Relaxed surfaces of TiN2La (P4/nmm)

Miller indices refer to the conventional cell with roughly a = 3.9 Å, c = 7.5 Å. A slab's termination, or an adsorbate's site, needn't be the most stable one. Unless it was free, the lattice is the bulk crystal's, which may come from another functional.

A (001) slab (4 La, 8 N and 4 Ti atoms), relaxed in PBEsol:
16
Lattice="3.8134 0 0 0 3.8134 0 0 0 28.6486" pbc="T T F"
La 2.851 2.844 7.86
N 0.943 0.937 7.969
Ti 0.943 0.937 9.846
N 2.849 0.936 10.436
N 0.942 2.843 10.437
Ti 2.848 2.843 11.122
N 2.848 2.843 13.022
La 0.941 0.937 13.148
La 2.848 2.843 15.514
N 0.941 0.937 15.64
Ti 0.941 0.937 17.54
N 2.847 0.938 18.226
N 0.941 2.845 18.226
Ti 2.848 2.846 18.816
N 2.848 2.846 20.694
La 0.941 0.94 20.802

A (101) slab (8 La, 16 N and 8 Ti atoms), relaxed in PBEsol:
32
Lattice="3.8134 0 0 0 8.5875 0 0 0 28.6558" pbc="T T F"
La 2.86 0.971 8.046
N 2.86 6.878 8.25
Ti 0.953 7.043 8.673
N 2.86 3.171 9.156
N 0.953 0.28 9.473
Ti 2.86 4.992 9.631
N 0.953 5.658 9.966
La 0.953 2.484 10.637
La 2.86 7.999 11.275
N 2.86 4.691 11.638
Ti 0.953 5.356 11.987
N 2.86 1.636 12.392
N 0.953 7.06 12.848
Ti 2.86 3.354 13.187
N 0.953 3.995 13.475
La 0.953 0.701 14.034
La 2.86 6.314 14.622
N 2.86 3.02 15.181
Ti 0.953 3.661 15.469
N 2.86 8.542 15.808
N 0.953 5.378 16.264
Ti 2.86 1.658 16.669
N 0.953 2.323 17.017
La 0.953 7.603 17.381
La 2.86 4.531 18.019
N 2.86 1.357 18.69
Ti 0.953 2.022 19.025
N 2.86 6.734 19.183
N 0.953 3.844 19.5
Ti 2.86 8.559 19.983
N 0.953 0.136 20.406
La 0.953 6.044 20.61

A (103) slab (10 La, 20 N and 10 Ti atoms), relaxed in PBEsol:
40
Lattice="3.8134 0 0 0 13.7871 0 0 0 27.3373" pbc="T T F"
N 2.86 13.754 8.433
La 0.953 12.474 8.812
N 2.86 3.535 9.054
Ti 0.953 3.542 9.488
Ti 2.86 1.341 9.621
La 2.86 6.081 9.819
N 0.953 1.791 10.186
N 2.86 11.097 10.201
La 0.953 9.379 10.858
N 0.953 4.818 10.968
N 2.86 0.215 11.342
N 2.86 7.793 11.736
Ti 0.953 0.53 11.753
Ti 2.86 12.065 11.783
La 2.86 3.275 12.153
N 0.953 12.286 12.295
La 0.953 6.376 12.853
N 0.953 1.719 13.263
Ti 2.86 9.065 13.43
N 0.953 9.257 13.356
Ti 0.953 11.275 13.908
N 2.86 11.084 13.982
N 2.86 4.835 14.074
La 2.86 0.178 14.484
N 2.86 8.055 15.043
La 0.953 3.279 15.185
Ti 2.86 6.024 15.585
Ti 0.953 8.276 15.554
N 0.953 12.548 15.602
N 0.953 6.338 15.995
N 2.86 1.736 16.37
La 2.86 10.962 16.48
N 0.953 9.244 17.136
N 2.86 4.763 17.152
La 0.953 0.473 17.518
Ti 0.953 5.213 17.716
Ti 2.86 3.011 17.849
N 0.953 3.019 18.283
La 2.86 7.867 18.525
N 0.953 6.587 18.904

A (102) slab (8 La, 16 N and 8 Ti atoms), relaxed in PBEsol:
32
Lattice="3.8134 0 0 0 10.8339 0 0 0 26.0153" pbc="T T F"
N 2.86 1.486 8.323
N 2.86 5.132 8.379
Ti 0.953 5.189 8.8
La 2.86 7.685 8.781
La 0.953 0.285 8.898
Ti 2.86 3.036 9.25
N 0.953 3.554 9.731
N 0.953 6.646 10.114
N 2.86 9.784 10.555
N 2.86 2.251 11.152
Ti 0.953 2.577 11.496
La 2.86 5.279 11.501
La 0.953 8.422 11.76
Ti 2.86 0.33 11.856
N 0.953 0.765 12.364
N 0.953 3.953 12.843
N 2.86 7.072 13.172
N 2.86 10.26 13.651
Ti 0.953 10.695 14.159
La 2.86 2.603 14.255
La 0.953 5.746 14.515
Ti 2.86 8.448 14.519
N 0.953 8.774 14.864
N 0.953 1.241 15.46
N 2.86 4.379 15.901
N 2.86 7.471 16.285
Ti 0.953 7.989 16.765
La 2.86 10.74 17.118
La 0.953 3.34 17.235
Ti 2.86 5.836 17.215
N 0.953 5.892 17.637
N 0.953 9.539 17.692
